Relaxed surfaces of TaAsTe (Immm)

Miller indices refer to the conventional cell with roughly a = 3.6 Å, b = 5.3 Å, c = 13.0 Å. A slab's termination, or an adsorbate's site, needn't be the most stable one. Unless it was free, the lattice is the bulk crystal's, which may come from another functional.

A (011) slab (6 As, 6 Ta and 6 Te atoms), relaxed in r2SCAN+rVV10:
18
Lattice="3.6307 0 0 1.8154 6.9824 0 0 0 27.6731" pbc="T T F"
Te 3.631 4.386 7.396
As 3.631 0.664 7.616
Ta 1.815 2.476 8.554
Ta 3.631 6.667 9.437
As 3.631 1.531 10.192
Te 1.815 4.622 10.37
Te 3.631 6.552 12.416
As 3.631 2.556 12.575
Ta 1.815 4.445 13.265
Ta 1.815 1.732 14.408
As 3.631 3.621 15.098
Te 1.815 6.608 15.257
Te 1.815 1.554 17.303
As 3.631 4.646 17.481
Ta 1.815 6.493 18.236
Ta 1.815 3.701 19.119
As 3.631 5.513 20.057
Te 3.631 1.791 20.277

A (010) slab (10 As, 10 Ta and 10 Te atoms), relaxed in r2SCAN+rVV10:
30
Lattice="3.6307 0 0 0 12.8942 0 0 0 28.3116" pbc="T T F"
As 0 0 7.554
Te 0 3.628 8.674
Te 0 9.266 8.674
Ta 1.815 1.427 9.042
Ta 1.815 11.467 9.042
As 1.815 6.447 10.012
As 0 0 10.302
Ta 0 4.971 11.446
Ta 0 7.924 11.446
Te 1.815 2.744 11.538
Te 1.815 10.15 11.538
As 0 0 12.81
As 1.815 6.447 12.79
Ta 1.815 1.487 14.156
Te 0 3.769 14.156
Te 0 9.125 14.156
Ta 1.815 11.407 14.156
As 0 0 15.501
As 1.815 6.447 15.522
Te 1.815 2.744 16.774
Te 1.815 10.15 16.774
Ta 0 4.971 16.866
Ta 0 7.924 16.866
As 0 0 18.009
As 1.815 6.447 18.3
Ta 1.815 1.427 19.269
Ta 1.815 11.467 19.269
Te 0 3.628 19.637
Te 0 9.266 19.637
As 0 0 20.758
